Relaxed crystal structures

Zr2Ti2Cu3 (P6/mmm), relaxed in PBE:
{"group": "P6/mmm", "cell": {"a": 5.051, "c": 5.11}, "sites": [["Cu", "3f", 0.5, 0, 0], ["Ti", "2e", 0, 0, 0.2544], ["Zr", "2d", "1/3", "2/3", 0.5]]}

Ti2Ta2Cu3 (P6/mmm), relaxed in PBE:
{"group": "P6/mmm", "cell": {"a": 4.916, "c": 4.968}, "sites": [["Cu", "3f", 0.5, 0, 0], ["Ti", "2e", 0, 0, 0.2606], ["Ta", "2d", "1/3", "2/3", 0.5]]}

Ta4Cu3 (P6/mmm), no spin, relaxed in r2SCAN:
{"group": "P6/mmm", "cell": {"a": 4.926, "c": 5.043}, "sites": [["Cu", "3f", 0.5, 0, 0], ["Ta", "2e", 0, 0, 0.2575], ["Ta", "2d", "1/3", "2/3", 0.5]]}

Hf2Ta2Cu3 (P6/mmm), relaxed in r2SCAN:
{"group": "P6/mmm", "cell": {"a": 5.053, "c": 5.091}, "sites": [["Cu", "3f", 0.5, 0, 0], ["Ta", "2e", 0, 0, 0.2562], ["Hf", "2d", "1/3", "2/3", 0.5]]}

CuSn (P6/mmm), relaxed in PBE:
{"group": "P6/mmm", "cell": {"a": 5.418, "c": 4.694}, "sites": [["Cu", "3f", 0.5, 0, 0], ["Sn", "1a", 0, 0, 0], ["Sn", "2d", "1/3", "2/3", 0.5]]}

Ti4Cu3 (P6/mmm), relaxed in r2SCAN:
{"group": "P6/mmm", "cell": {"a": 4.895, "c": 4.866}, "sites": [["Cu", "3f", 0.5, 0, 0], ["Ti", "2e", 0, 0, 0.261], ["Ti", "2d", "1/3", "2/3", 0.5]]}

Zr4Cu3 (P6/mmm), relaxed in PBE:
{"group": "P6/mmm", "cell": {"a": 5.175, "c": 5.42}, "sites": [["Cu", "3f", 0.5, 0, 0], ["Zr", "2e", 0, 0, 0.2526], ["Zr", "2d", "1/3", "2/3", 0.5]]}
